Relaxed point defects in Ca5P8 (C2/m)

Each is one defect in a periodic cell, named by the atoms that it adds and removes. Nearby atoms may have rearranged, and its site needn't be the most stable one. Unless it was free, the lattice is the bulk crystal's, which may come from another functional.

Ca in place of one P atom (Ca21P31, charge +3), loosely relaxed in r2SCAN:
52
Lattice="-5.7913 -5.9505 7.114 -5.7913 5.9505 7.114 -8.0309 -5.9505 -7.1101" pbc="T T T"
Ca -9.241 -3.744 -3.807
P -8.161 -1.807 -1.852
P -11.345 -7.669 -1.779
P -11.344 -4.238 -1.78
Ca -8.781 -5.959 -1.114
Ca -3.416 -2.047 -0.08
Ca -10.36 -2.06 0.01
Ca -6.928 -0.003 0.045
Ca -6.635 -3.594 0.162
Ca -11.05 -5.951 0.563
P -9.047 -7.703 1.593
P -9.051 -4.204 1.597
P -12.587 -10.072 1.839
P -12.584 -1.835 1.84
P -2.404 -0.004 1.84
P -5.561 -1.77 1.906
P -9.471 -0.001 1.864
P -13.121 -5.955 1.984
P -7.994 -5.953 2.292
P -15.172 -5.953 2.436
P -11.555 -0.002 2.428
P -4.464 -0.004 2.429
Ca -15.035 -2.214 3.305
Ca -8.077 -1.967 3.511
Ca -8.076 1.962 3.512
Ca -11.545 -7.946 3.567
Ca -11.544 -3.963 3.568
Ca -4.6 -3.985 3.57
P -8.073 -5.954 4.624
P -15.086 -5.951 4.741
P -11.674 -0.002 4.737
P -4.492 -0.002 4.717
P -10.15 -5.954 5.193
P -7.03 -4.132 5.185
P -10.542 -1.821 5.202
P -6.582 -0.002 5.222
P -10.544 1.817 5.204
P -7.027 4.127 5.184
P -17.141 -5.952 5.315
P -13.953 -4.146 5.263
Ca -9.241 -0.003 6.931
Ca -9.206 -3.911 7.036
Ca -16.152 -3.894 7.125
Ca -5.815 -2.123 7.055
Ca -5.813 2.118 7.055
Ca -12.419 -2.361 7.28
P -8.122 -1.776 8.847
P -11.734 -0.001 8.834
P -8.125 1.769 8.847
P -11.353 -4.188 9.022
Ca -10.39 -1.968 10.683
Ca -11.55 -0.002 14.172

Ca in place of one P atom (Ca21P31, charge +5), loosely relaxed in r2SCAN:
52
Lattice="-5.7913 -5.9505 7.114 -5.7913 5.9505 7.114 -8.0309 -5.9505 -7.1101" pbc="T T T"
Ca -9.502 -3.706 -3.62
P -11.653 -7.755 -1.779
P -11.653 -4.149 -1.778
P -8.166 -1.824 -1.77
Ca -10.433 -2.215 0.016
Ca -3.391 -2.039 0.019
Ca -0.096 -0.001 0.043
Ca -10.72 -5.951 0.24
Ca -6.847 -3.627 0.245
P -9.149 -7.757 1.814
P -9.153 -4.147 1.816
P -13.012 -5.95 1.887
P -5.584 -1.804 1.9
P -12.673 -10.096 2.02
P -12.673 -1.804 2.02
P -9.398 0.002 2.008
P -2.455 -0.001 1.957
P -11.577 0.001 2.055
P -15.068 -5.953 2.448
P -8.109 -5.951 2.38
P -4.545 -0.001 2.472
Ca -15.293 -2.246 3.495
Ca -11.557 -7.849 3.567
Ca -11.557 -4.052 3.568
Ca -4.665 -4.047 3.613
Ca -7.973 -2.117 3.601
Ca -7.971 2.117 3.602
P -10.201 0.001 4.087
Ca -12.879 0.001 4.486
P -8.102 -5.951 4.703
P -4.68 -0.001 4.749
P -15.039 -5.95 4.796
P -10.587 -1.799 5.144
P -10.588 1.799 5.147
P -6.779 0 5.232
P -10.169 -5.95 5.296
P -7.027 -4.17 5.289
P -13.957 -4.128 5.341
P -7.024 4.169 5.288
P -17.082 -5.953 5.439
Ca -12.521 -5.949 7.07
Ca -9.185 -3.911 7.133
Ca -16.224 -3.736 7.127
Ca -5.907 -2.047 7.093
Ca -9.404 -0.002 7.131
Ca -5.909 2.047 7.092
Ca -12.632 -2.324 7.357
P -8.131 -1.748 8.919
P -11.85 -0.002 8.862
P -8.133 1.744 8.921
P -11.376 -4.148 9.015
Ca -10.454 -1.907 10.726

Ca in place of one P atom (Ca21P31, charge -1), loosely relaxed in r2SCAN:
52
Lattice="-5.7913 -5.9505 7.114 -5.7913 5.9505 7.114 -8.0309 -5.9505 -7.1101" pbc="T T T"
Ca -9.188 -3.918 -3.646
P -11.6 -7.755 -1.883
P -11.603 -4.145 -1.882
P -8.213 -1.812 -1.856
P -7.907 -5.951 -1.743
Ca -10.477 -5.95 0.039
Ca -3.41 -2.059 0.002
Ca -13.779 0.001 0.035
Ca -7.035 -3.666 0.115
Ca -10.447 -1.993 0.074
P -12.764 -9.844 1.698
P -12.763 -2.058 1.698
P -9.086 0.001 1.684
P -12.946 -5.953 1.827
P -5.59 -1.835 1.834
P -2.502 0.001 1.833
P -9.199 -7.771 1.873
P -9.203 -4.129 1.874
P -15.006 -5.951 2.384
P -8.131 -5.949 2.382
P -4.573 0.001 2.378
Ca -11.504 0.001 2.944
Ca -11.669 -7.933 3.48
Ca -11.668 -3.972 3.479
Ca -4.641 -3.983 3.546
Ca -14.98 -2.033 3.467
Ca -8.059 -1.926 3.467
Ca -8.059 1.927 3.468
P -15.05 -5.948 4.712
P -8.127 -5.95 4.702
P -4.614 0 4.685
P -10.203 -5.951 5.247
P -17.126 -5.947 5.233
P -7.072 -4.137 5.215
P -6.713 0.001 5.206
P -7.069 4.139 5.214
P -14.004 -4.135 5.26
P -10.579 -1.796 5.368
P -10.579 1.796 5.371
P -11.648 0.001 5.715
Ca -8.986 -0.001 7.027
Ca -12.682 -5.95 7.103
Ca -9.202 -3.889 7.115
Ca -5.813 -2.069 7.086
Ca -5.815 2.068 7.087
Ca -16.237 -3.955 7.188
Ca -12.824 -2.283 7.229
P -11.382 -4.114 8.948
P -8.077 -1.788 8.945
P -11.856 0 8.901
P -8.08 1.787 8.946
Ca -10.43 -1.966 10.66

Ca in place of one P atom (Ca21P31, charge -3), loosely relaxed in r2SCAN:
52
Lattice="-5.7913 -5.9505 7.114 -5.7913 5.9505 7.114 -8.0309 -5.9505 -7.1101" pbc="T T T"
Ca -9.159 -3.953 -3.657
P -11.602 -7.751 -1.873
P -11.604 -4.149 -1.872
P -8.19 -1.825 -1.861
P -7.913 -5.95 -1.835
Ca -10.354 -5.949 -0.029
Ca -3.463 -2.092 -0.017
Ca -13.785 0 0.033
Ca -6.936 -3.828 0.084
Ca -10.416 -2 0.073
P -12.76 -9.831 1.638
P -12.758 -2.07 1.639
P -9.096 0.003 1.661
P -12.949 -5.953 1.818
P -2.529 0 1.81
P -9.163 -7.763 1.858
P -9.165 -4.135 1.859
P -5.608 -1.84 1.853
P -15.005 -5.951 2.389
P -8.126 -5.948 2.431
P -4.592 0.001 2.38
Ca -11.525 -0.001 2.949
Ca -11.635 -7.96 3.464
Ca -11.638 -3.944 3.465
Ca -14.947 -1.997 3.456
Ca -8.1 -1.92 3.476
Ca -8.1 1.923 3.476
Ca -4.646 -3.969 3.596
P -15.023 -5.95 4.72
P -8.168 -5.95 4.726
P -4.637 0 4.699
P -7.094 -4.14 5.238
P -10.502 -1.865 5.248
P -6.728 0.002 5.214
P -7.094 4.141 5.238
P -10.247 -5.951 5.264
P -17.104 -5.949 5.252
P -13.984 -4.125 5.255
P -10.505 1.864 5.253
P -11.584 -0.001 5.678
Ca -12.689 -5.95 7.114
Ca -9.253 -3.859 7.095
Ca -5.849 -2.039 7.086
Ca -5.848 2.039 7.087
Ca -16.208 -3.947 7.186
Ca -12.728 -2.121 7.198
Ca -9.32 0.001 7.208
P -11.398 -4.108 8.966
P -8.085 -1.788 8.976
P -8.086 1.788 8.978
P -11.837 0.001 9.082
Ca -10.436 -1.982 10.71

Ca in place of one P atom (Ca21P31, charge +2, atomic moments summing to 1.4 μB), relaxed in r2SCAN:
52
Lattice="-5.7913 -5.9505 7.114 -5.7913 5.9505 7.114 -8.0309 -5.9505 -7.1101" pbc="T T T"
Ca -9.188 -3.957 -3.56
P -11.591 -7.762 -1.906
P -11.595 -4.134 -1.904
P -8.175 -1.804 -1.882
P -7.874 -5.951 -1.706
Ca -10.413 -2.055 -0.068
Ca -10.439 -5.948 0.01
Ca -3.391 -2.068 -0.016
Ca -7.036 -3.62 0.108
P -9.149 0.002 1.643
P -12.734 -9.965 1.677
P -12.722 -1.937 1.679
P -12.886 -5.944 1.795
P -5.605 -1.796 1.822
P -2.47 0.001 1.829
P -9.2 -7.785 1.853
P -9.201 -4.114 1.856
P -8.136 -5.949 2.332
P -14.936 -5.946 2.377
P -4.558 0 2.38
Ca -11.467 0.003 3.15
Ca -11.611 -7.92 3.517
Ca -11.607 -3.975 3.523
Ca -4.611 -3.978 3.497
Ca -14.978 -1.992 3.55
Ca -8.062 -1.954 3.515
Ca -8.062 1.956 3.516
P -15.016 -5.948 4.679
P -8.094 -5.95 4.658
P -4.592 0.002 4.668
P -10.161 -5.95 5.226
P -17.1 -5.949 5.187
P -13.969 -4.141 5.236
P -7.05 -4.135 5.176
P -6.688 0.002 5.177
P -7.048 4.138 5.174
P -10.555 -1.787 5.435
P -10.559 1.79 5.435
P -11.632 0.002 5.895
Ca -12.612 -5.951 7.016
Ca -16.207 -3.891 7.048
Ca -5.784 -2.055 7.021
Ca -8.902 -0.001 7.031
Ca -5.786 2.061 7.022
Ca -9.182 -3.883 7.098
Ca -12.825 -2.327 7.221
P -11.841 0.001 8.827
P -11.399 -4.156 8.937
P -7.955 -1.821 8.945
P -7.965 1.823 8.942
Ca -10.4 -1.97 10.61
Ca -11.549 0 14.099

Ca in place of one P atom (Ca21P31, charge +4, atomic moments summing to 0.2 μB), loosely relaxed in r2SCAN:
52
Lattice="-5.7913 -5.9505 7.114 -5.7913 5.9505 7.114 -8.0309 -5.9505 -7.1101" pbc="T T T"
Ca -9.49 -3.771 -3.561
P -11.713 -7.774 -1.797
P -11.716 -4.129 -1.796
P -8.179 -1.825 -1.773
Ca -10.439 -2.218 0.018
Ca -3.404 -2.05 0.024
Ca -0.092 0 0.048
Ca -10.547 -5.951 0.093
Ca -6.913 -3.696 0.204
P -9.166 -7.764 1.858
P -12.971 -5.949 1.86
P -9.169 -4.141 1.86
P -5.611 -1.822 1.877
P -2.493 -0.001 1.936
P -12.663 -10.093 1.986
P -12.662 -1.808 1.986
P -9.394 0 1.975
P -11.567 0 2.092
P -15.029 -5.951 2.447
P -8.115 -5.952 2.398
P -4.583 -0.002 2.451
Ca -15.281 -2.182 3.549
Ca -11.566 -7.857 3.567
Ca -11.567 -4.044 3.569
Ca -4.661 -4.046 3.602
Ca -7.968 -2.114 3.592
Ca -7.965 2.113 3.592
P -10.18 0.001 4.097
Ca -12.854 0.001 4.511
P -8.102 -5.951 4.716
P -4.709 -0.001 4.742
P -15.029 -5.95 4.789
P -10.539 -1.799 5.159
P -6.807 -0.001 5.242
P -10.541 1.8 5.16
P -10.17 -5.951 5.297
P -7.027 -4.167 5.296
P -13.972 -4.124 5.339
P -7.026 4.167 5.295
P -17.075 -5.951 5.431
Ca -12.541 -5.95 7.063
Ca -9.195 -3.901 7.138
Ca -16.231 -3.733 7.131
Ca -5.904 -2.046 7.109
Ca -5.906 2.045 7.108
Ca -9.387 -0.002 7.172
Ca -12.702 -2.255 7.317
P -11.846 -0.002 8.895
P -11.402 -4.131 8.993
P -8.097 -1.765 8.954
P -8.1 1.761 8.954
Ca -10.45 -1.906 10.716

Ca in place of one P atom (Ca21P31, charge -2, atomic moments summing to 0.5 μB), loosely relaxed in r2SCAN:
52
Lattice="-5.7913 -5.9505 7.114 -5.7913 5.9505 7.114 -8.0309 -5.9505 -7.1101" pbc="T T T"
Ca -9.172 -3.938 -3.648
P -11.606 -7.755 -1.877
P -11.606 -4.145 -1.876
P -8.197 -1.819 -1.857
P -7.904 -5.95 -1.785
Ca -10.427 -5.951 0.011
Ca -3.437 -2.069 -0.004
Ca -13.783 0.001 0.033
Ca -6.982 -3.745 0.099
Ca -10.431 -2.002 0.072
P -12.767 -9.836 1.664
P -12.765 -2.066 1.665
P -9.086 0.002 1.664
P -12.947 -5.951 1.823
P -5.599 -1.841 1.847
P -2.516 0 1.828
P -9.178 -7.765 1.865
P -9.18 -4.136 1.866
P -15.003 -5.951 2.391
P -8.121 -5.95 2.409
P -4.585 0 2.382
Ca -11.511 0 2.915
Ca -11.653 -7.947 3.467
Ca -11.652 -3.955 3.468
Ca -14.963 -2.012 3.466
Ca -8.082 -1.922 3.472
Ca -8.08 1.923 3.472
Ca -4.643 -3.98 3.578
P -15.035 -5.949 4.72
P -8.148 -5.949 4.712
P -4.63 0.001 4.697
P -17.112 -5.95 5.248
P -7.084 -4.138 5.229
P -6.727 0.001 5.213
P -7.084 4.14 5.228
P -10.226 -5.951 5.252
P -13.99 -4.129 5.258
P -10.536 -1.833 5.299
P -10.536 1.834 5.301
P -11.607 0 5.649
Ca -12.679 -5.95 7.107
Ca -9.229 -3.88 7.108
Ca -5.835 -2.049 7.086
Ca -5.834 2.049 7.087
Ca -16.224 -3.947 7.185
Ca -12.772 -2.204 7.215
Ca -9.19 0 7.154
P -11.389 -4.109 8.961
P -8.078 -1.791 8.969
P -11.837 0.001 8.993
P -8.078 1.791 8.97
Ca -10.434 -1.971 10.691

P in place of one Ca atom (Ca19P33, charge +1), relaxed in r2SCAN:
52
Lattice="-5.7913 -5.9505 7.114 -5.7913 5.9505 7.114 -8.0309 -5.9505 -7.1101" pbc="T T T"
Ca -9.159 -3.945 -3.635
P -7.848 -5.945 -1.857
P -11.583 -4.08 -1.86
P -8.144 -1.814 -1.884
P -11.877 -7.719 -1.596
P -13.684 -7.491 -0.15
Ca -10.258 -5.914 -0.046
Ca -6.918 -3.854 -0.012
Ca -10.334 -2.051 0.004
Ca -3.469 -2.078 -0.02
P -13.011 -6.13 1.586
P -12.522 -10.101 1.833
P -9.125 -7.781 1.814
P -9.119 -4.134 1.837
P -12.558 -1.806 1.827
P -5.66 -1.821 1.878
P -9.398 -0.018 1.875
P -2.531 -0.032 1.868
P -15.081 -5.977 2.364
P -8.081 -5.968 2.384
P -11.493 0.009 2.407
P -4.608 -0.008 2.385
Ca -11.531 -7.95 3.518
Ca -11.504 -3.976 3.523
Ca -14.929 -1.983 3.528
Ca -4.655 -3.992 3.583
Ca -8.082 -2.008 3.577
Ca -8.116 1.988 3.567
P -14.991 -5.96 4.684
P -8.116 -5.948 4.681
P -11.549 -0.019 4.711
P -4.586 0.106 4.673
P -10.202 -5.958 5.243
P -7.072 -4.166 5.237
P -13.925 -4.145 5.211
P -17.056 -5.94 5.264
P -10.494 -1.829 5.274
P -10.51 1.812 5.26
P -7.046 4.142 5.26
P -6.615 -0.117 5.452
Ca -12.68 -5.955 7.097
Ca -5.778 -5.855 7.091
Ca -16.116 -3.898 7.14
Ca -9.199 -3.851 7.109
Ca -12.702 -2.096 7.101
Ca -5.79 2.195 7.113
Ca -9.4 0.029 7.196
P -8.056 -1.794 8.899
P -11.796 0 8.948
P -11.467 -4.147 8.997
P -8.004 1.847 8.966
Ca -10.428 -1.943 10.662

P in place of one Ca atom (Ca19P33, charge +3), relaxed in r2SCAN:
52
Lattice="-5.7913 -5.9505 7.114 -5.7913 5.9505 7.114 -8.0309 -5.9505 -7.1101" pbc="T T T"
Ca -9.116 -4.025 -3.63
P -7.849 -5.992 -1.862
P -11.546 -4.138 -1.861
P -8.137 -1.857 -1.924
P -12.178 -7.809 -1.288
Ca -10.167 -5.951 -0.072
Ca -6.912 -3.896 -0.004
Ca -10.3 -2.099 0.014
Ca -3.519 -2.098 -0.019
Ca -6.913 -0.041 -0.001
P -12.926 -5.911 1.642
P -12.516 -10.129 1.835
P -9.122 -7.798 1.811
P -9.09 -4.167 1.842
P -12.521 -1.822 1.816
P -5.682 -1.859 1.917
P -9.379 -0.051 1.875
P -2.547 -0.067 1.89
P -8.066 -5.999 2.4
P -14.988 -5.873 2.383
P -4.615 -0.073 2.418
P -11.47 -0.008 2.41
Ca -11.519 -7.982 3.508
Ca -11.444 -3.951 3.549
Ca -14.861 -2.017 3.471
Ca -4.701 -4.03 3.624
Ca -8.095 -2.028 3.598
Ca -8.169 1.998 3.559
P -14.997 -6.022 4.689
P -8.143 -5.955 4.699
P -11.547 -0.047 4.708
P -4.621 0.079 4.721
P -17.064 -6.02 5.219
P -10.234 -6.002 5.232
P -13.953 -4.187 5.179
P -7.096 -4.175 5.273
P -10.489 -1.844 5.296
P -10.524 1.785 5.267
P -7.09 4.132 5.293
P -6.682 0.041 5.464
Ca -5.795 -5.861 7.112
Ca -16.119 -3.957 7.148
Ca -9.287 -3.955 7.072
Ca -12.702 -2.126 7.111
P -5.787 -1.103 7.105
Ca -5.791 2.328 7.11
Ca -9.444 0.003 7.179
P -7.426 -1.858 8.384
P -11.449 -4.188 9.043
P -11.764 -0.041 8.97
P -8.066 1.811 8.969
Ca -10.541 -2.014 10.75

P in place of one Ca atom (Ca19P33, charge -1), relaxed in r2SCAN:
52
Lattice="-5.7913 -5.9505 7.114 -5.7913 5.9505 7.114 -8.0309 -5.9505 -7.1101" pbc="T T T"
Ca -9.164 -3.96 -3.585
P -11.526 -7.797 -1.862
P -11.611 -4.134 -1.857
P -8.132 -1.797 -1.853
P -7.842 -5.926 -1.827
Ca -13.797 -11.833 -0.021
Ca -10.431 -5.989 0.033
Ca -6.9 -3.869 0.004
Ca -13.789 -3.834 0.036
Ca -10.344 -2.103 0.008
Ca -3.433 -2.068 0.006
Ca -6.881 0 0.01
P -12.564 -10.11 1.848
P -9.128 -7.849 1.796
P -9.102 -4.182 1.834
P -12.55 -1.804 1.849
P -2.53 0.034 1.844
P -12.786 -5.795 1.891
P -5.655 -1.821 1.867
P -9.422 -0.034 1.861
P -8.073 -6.038 2.34
P -11.511 0.018 2.42
P -4.601 -0.007 2.433
P -14.805 -5.779 2.463
Ca -11.545 -7.922 3.503
Ca -4.616 -3.979 3.581
Ca -11.498 -3.942 3.594
Ca -8.078 -2.044 3.612
Ca -14.955 -1.934 3.555
Ca -8.087 1.91 3.57
P -8.095 -6.058 4.619
P -14.954 -5.907 4.745
P -11.558 -0.002 4.721
P -4.55 -0.085 4.793
P -7.052 -4.301 5.146
P -17.05 -5.978 5.238
P -10.162 -6.006 5.24
P -7.018 4.059 5.249
P -13.929 -4.101 5.339
P -10.511 -1.807 5.283
P -10.497 1.827 5.259
P -6.717 -0.184 5.46
P -6.832 -1.915 6.895
Ca -9.139 -3.838 7.008
Ca -16.229 -3.853 7.107
Ca -12.708 -2.107 7.105
Ca -9.304 0.01 7.126
P -7.799 -1.627 8.869
P -11.768 -0.035 8.929
P -11.427 -4.141 8.976
P -7.973 1.868 8.977
Ca -10.396 -1.982 10.637

P in place of one Ca atom (Ca19P33, charge -3), relaxed in r2SCAN:
52
Lattice="-5.7913 -5.9505 7.114 -5.7913 5.9505 7.114 -8.0309 -5.9505 -7.1101" pbc="T T T"
Ca -9.158 -3.973 -3.573
P -11.635 -7.797 -1.857
P -11.566 -4.198 -1.874
P -7.81 -5.917 -1.818
P -8.162 -1.791 -1.824
Ca -10.343 -5.967 -0.067
Ca -10.552 -2.01 -0.057
Ca -13.826 -8.206 0.023
Ca -6.889 -3.793 -0.016
Ca -3.194 -1.995 0.026
Ca -13.725 -3.946 0.089
P -9.189 -4.055 1.699
P -9.144 -7.721 1.807
P -5.615 -1.807 1.821
P -9.431 0.009 1.816
P -12.527 -10.077 1.922
P -12.841 -6.04 1.85
P -2.557 0.05 1.869
P -12.46 -1.856 2.051
P -8.13 -5.843 2.297
P -14.921 -5.966 2.401
P -11.512 -0.012 2.432
P -4.608 0.022 2.43
Ca -8.098 -1.961 3.51
Ca -14.95 -1.928 3.5
Ca -8.108 1.941 3.518
Ca -11.498 -7.953 3.604
Ca -11.497 -3.97 3.595
Ca -4.643 -3.99 3.579
P -8.218 -5.774 4.564
P -14.971 -5.904 4.704
P -4.666 -0.018 4.734
P -11.496 0.035 4.759
P -7.11 -4.077 5.183
P -17.034 -5.906 5.26
P -10.232 -5.901 5.291
P -13.917 -4.088 5.273
P -10.444 -1.788 5.323
P -6.738 -0.025 5.312
P -10.429 1.835 5.339
P -5.985 4.629 6.553
Ca -12.702 -5.923 7.128
Ca -16.2 -3.89 7.115
Ca -9.211 -3.876 7.138
Ca -12.68 -2.064 7.13
Ca -9.221 0.013 7.17
P -11.807 0.055 8.946
P -11.463 -4.109 9.002
P -8.004 -1.814 8.999
P -7.97 1.796 8.994
Ca -10.49 -1.927 10.882
P -13.065 -1.769 12.042

P in place of one Ca atom (Ca19P33, charge -5), relaxed in r2SCAN:
52
Lattice="-5.7913 -5.9505 7.114 -5.7913 5.9505 7.114 -8.0309 -5.9505 -7.1101" pbc="T T T"
Ca -9.267 -4.045 -3.582
P -11.051 -5.874 -2.404
P -7.839 -5.96 -1.856
P -8.191 -1.79 -1.865
P -11.749 -7.739 -1.607
P -11.565 -3.951 -1.57
Ca -3.521 -2.148 -0.087
Ca -6.955 -3.901 -0.005
Ca -10.346 -2.043 0.047
Ca -10.581 -5.917 0.304
P -2.522 -0.053 1.511
P -5.728 -1.858 1.671
P -12.608 -10.133 1.843
P -12.599 -1.799 1.849
P -9.136 -7.821 1.879
P -12.96 -5.863 1.947
P -9.454 0.001 1.85
P -9.122 -4.144 1.966
P -4.611 -0.015 2.319
P -15.038 -5.973 2.394
P -11.543 0.004 2.42
P -8.103 -5.994 2.521
Ca -11.641 -7.992 3.5
Ca -15.059 -1.855 3.519
Ca -7.996 1.871 3.523
Ca -11.596 -3.954 3.593
Ca -4.661 -3.865 3.567
Ca -8.001 -1.921 3.606
P -15.061 -5.927 4.722
P -11.53 -0.034 4.73
P -8.185 -6.059 4.813
P -10.321 -6.085 5.172
P -10.489 1.795 5.243
P -7.056 4.002 5.218
P -17.132 -5.921 5.295
P -14.028 -4.093 5.271
P -10.517 -1.867 5.267
P -6.733 -3.591 5.437
P -6.941 -0.008 5.405
P -5.87 -1.727 6.191
Ca -9.162 -3.931 6.934
Ca -12.611 -5.938 7.01
Ca -5.921 -5.858 7.015
Ca -12.732 -2.085 7.114
Ca -9.233 -0.058 7.115
Ca -5.862 2.027 7.099
Ca -16.221 -3.843 7.151
P -11.428 -4.093 8.775
P -8.073 -1.818 9.023
P -11.825 -0.02 9.019
P -8.057 1.836 8.992
Ca -10.421 -2.039 10.702

P in place of one Ca atom (Ca19P33, charge +2, atomic moments summing to 0.4 μB), relaxed in r2SCAN:
52
Lattice="-5.7913 -5.9505 7.114 -5.7913 5.9505 7.114 -8.0309 -5.9505 -7.1101" pbc="T T T"
Ca -9.141 -3.998 -3.625
P -7.844 -5.971 -1.854
P -11.571 -4.116 -1.863
P -8.143 -1.844 -1.908
P -11.956 -7.762 -1.474
Ca -10.191 -5.929 -0.07
Ca -6.91 -3.875 -0.003
Ca -10.323 -2.088 0.013
Ca -3.495 -2.087 -0.02
Ca -6.913 -0.035 -0.002
P -12.954 -6.023 1.614
P -12.524 -10.126 1.835
P -9.117 -7.793 1.819
P -9.096 -4.157 1.845
P -12.552 -1.823 1.832
P -5.675 -1.845 1.899
P -9.394 -0.042 1.876
P -2.548 -0.046 1.879
P -8.065 -5.989 2.398
P -15.011 -5.891 2.385
P -11.487 -0.009 2.411
P -4.618 -0.048 2.416
Ca -11.523 -7.978 3.512
Ca -11.474 -3.969 3.536
Ca -14.922 -1.998 3.525
Ca -4.678 -4.001 3.619
Ca -8.089 -2.026 3.594
Ca -8.137 1.981 3.574
P -14.994 -5.998 4.69
P -8.124 -5.957 4.697
P -11.547 -0.038 4.71
P -4.6 0.057 4.721
P -17.063 -6 5.228
P -10.218 -5.993 5.231
P -13.936 -4.176 5.199
P -7.088 -4.171 5.273
P -10.493 -1.841 5.289
P -10.518 1.796 5.262
P -7.058 4.13 5.275
P -6.657 -0.073 5.493
Ca -5.793 -5.873 7.11
Ca -16.125 -3.931 7.139
Ca -9.28 -3.929 7.08
Ca -12.702 -2.115 7.111
P -5.79 -1.357 7.109
Ca -5.791 2.251 7.109
Ca -9.423 0.026 7.178
P -7.651 -1.808 8.571
P -11.469 -4.177 9.023
P -11.768 -0.023 8.963
P -8.041 1.836 8.973
Ca -10.481 -2 10.697

P in place of one Ca atom (Ca19P33, charge -2, atomic moments summing to 0.4 μB), loosely relaxed in r2SCAN:
52
Lattice="-5.7913 -5.9505 7.114 -5.7913 5.9505 7.114 -8.0309 -5.9505 -7.1101" pbc="T T T"
Ca -9.161 -3.995 -3.593
P -11.553 -4.218 -1.887
P -11.639 -7.808 -1.849
P -7.825 -5.921 -1.809
P -8.159 -1.804 -1.841
Ca -10.535 -2.031 -0.068
Ca -13.825 -8.182 0.019
Ca -10.356 -5.983 -0.03
Ca -13.739 -3.845 0.028
Ca -6.92 -3.824 0.003
Ca -3.411 -2.041 0.038
Ca -6.955 0.016 0.03
P -12.844 -5.984 1.802
P -9.174 -4.095 1.762
P -9.455 0.001 1.835
P -2.565 0.008 1.836
P -12.542 -10.067 1.904
P -9.128 -7.751 1.854
P -5.673 -1.817 1.852
P -12.535 -1.83 2.017
P -14.91 -5.944 2.375
P -8.114 -5.89 2.365
P -11.542 0.01 2.42
P -4.612 -0.004 2.422
Ca -8.122 -1.959 3.533
Ca -14.983 -1.939 3.546
Ca -11.528 -7.939 3.578
Ca -11.517 -3.964 3.582
Ca -4.658 -4.008 3.594
Ca -8.09 1.954 3.554
P -14.944 -5.914 4.677
P -8.211 -5.778 4.655
P -11.526 0.024 4.748
P -4.656 -0.032 4.726
P -7.14 4.213 5.144
P -17.026 -5.922 5.232
P -7.128 -4.06 5.219
P -10.249 -5.927 5.289
P -13.917 -4.096 5.274
P -10.468 -1.788 5.317
P -6.727 -0.005 5.306
P -10.465 1.836 5.328
P -5.557 4.856 6.377
Ca -16.207 -3.91 7.111
Ca -9.233 -3.877 7.14
Ca -12.695 -2.073 7.131
Ca -9.209 0.016 7.143
P -11.468 -4.129 8.998
P -7.986 -1.803 8.979
P -11.807 0.024 8.968
P -7.965 1.825 8.967
Ca -10.408 -1.967 10.763

One P vacancy (Ca40P63, charge +2, atomic moments summing to 0.4 μB), relaxed in r2SCAN:
103
Lattice="-13.8222 0 0.0039 2.3357 11.901 -7.1131 2.3357 -11.901 -7.1131" pbc="T T T"
P -7.883 -1.84 -12.405
P -1.024 -1.788 -12.384
P 2.138 0 -12.389
P -7.883 1.841 -12.405
P -1.023 1.789 -12.385
P -6.979 0.001 -11.824
P 0.058 0 -11.815
Ca -6.866 -4.006 -10.652
Ca 0.064 -3.983 -10.671
Ca -6.866 4.006 -10.652
Ca 0.065 3.983 -10.67
Ca -3.337 -2.065 -10.579
Ca -10.328 -1.968 -10.63
Ca -10.328 1.968 -10.63
Ca -3.337 2.065 -10.579
P -3.42 -5.957 -9.504
P -10.339 -5.928 -9.509
P -6.883 0 -9.514
P 0.029 0 -9.506
P -10.339 5.928 -9.509
P -3.42 5.956 -9.503
P -2.369 -7.764 -8.963
P -9.284 -7.741 -8.978
P 1.412 -5.935 -8.957
P -9.278 -4.131 -8.954
P -5.812 -1.802 -9.006
P 1.074 -1.808 -8.958
P -2.062 0 -8.974
P -5.812 1.802 -9.007
P 1.075 1.808 -8.959
P -9.277 4.131 -8.954
P 1.412 5.935 -8.957
P -9.284 7.74 -8.978
P -2.37 7.763 -8.964
P -5.491 -5.95 -8.941
P -2.344 -4.164 -8.936
P -8.939 0 -8.91
P -2.344 4.164 -8.935
P -5.491 5.95 -8.94
Ca -8.097 -9.671 -7.231
Ca -8.097 9.671 -7.231
Ca -1.104 -9.795 -7.113
Ca -4.57 -8.033 -7.107
Ca 2.316 -8.002 -7.143
Ca -1.111 -5.965 -7.096
Ca -8.032 -5.94 -7.109
Ca -11.486 -3.863 -7.097
Ca -4.562 -3.882 -7.089
Ca -8.014 -2.098 -7.093
Ca -1.112 -2.091 -7.093
Ca -4.571 0 -7.107
Ca 2.311 0 -7.083
Ca -8.013 2.098 -7.093
Ca -1.111 2.091 -7.092
Ca -11.487 3.863 -7.097
Ca -4.562 3.882 -7.089
Ca -8.032 5.94 -7.109
Ca -1.111 5.966 -7.096
Ca -4.57 8.033 -7.107
Ca 2.315 8.002 -7.143
Ca -1.104 9.795 -7.112
P -6.799 -7.789 -5.26
P 0.153 -7.776 -5.253
P -10.559 -5.958 -5.272
P -3.652 -5.969 -5.266
P -6.773 -4.163 -5.255
P -3.319 -1.809 -5.26
P -7.103 0 -5.261
P -0.188 0 -5.277
P -3.32 1.809 -5.26
P -6.773 4.164 -5.255
P -10.559 5.958 -5.271
P -3.652 5.969 -5.266
P -6.799 7.79 -5.261
P 0.153 7.778 -5.253
P 0.133 -4.152 -5.248
P -10.224 -1.807 -5.243
P -10.224 1.808 -5.243
P 0.133 4.153 -5.247
P -5.721 -5.973 -4.708
P 1.193 -5.955 -4.711
P -9.176 0 -4.695
P -2.262 0 -4.726
P -5.721 5.973 -4.708
P 1.193 5.955 -4.711
Ca -9.185 -3.986 -3.56
Ca -2.289 -3.992 -3.559
Ca -12.646 -1.964 -3.556
Ca -5.734 -1.984 -3.571
Ca -12.647 1.964 -3.556
Ca -5.735 1.984 -3.571
Ca -9.184 3.986 -3.56
Ca -2.288 3.992 -3.559
P -9.199 0 -2.37
P -2.26 0 -2.417
P -1.236 -1.814 -1.855
P -4.33 0 -1.874
P -1.236 1.814 -1.855
P -8.158 -1.804 -1.803
P -11.257 0 -1.757
P -8.159 1.805 -1.804
Ca -6.603 0.001 -0.218
Ca -0.032 0 -0.004
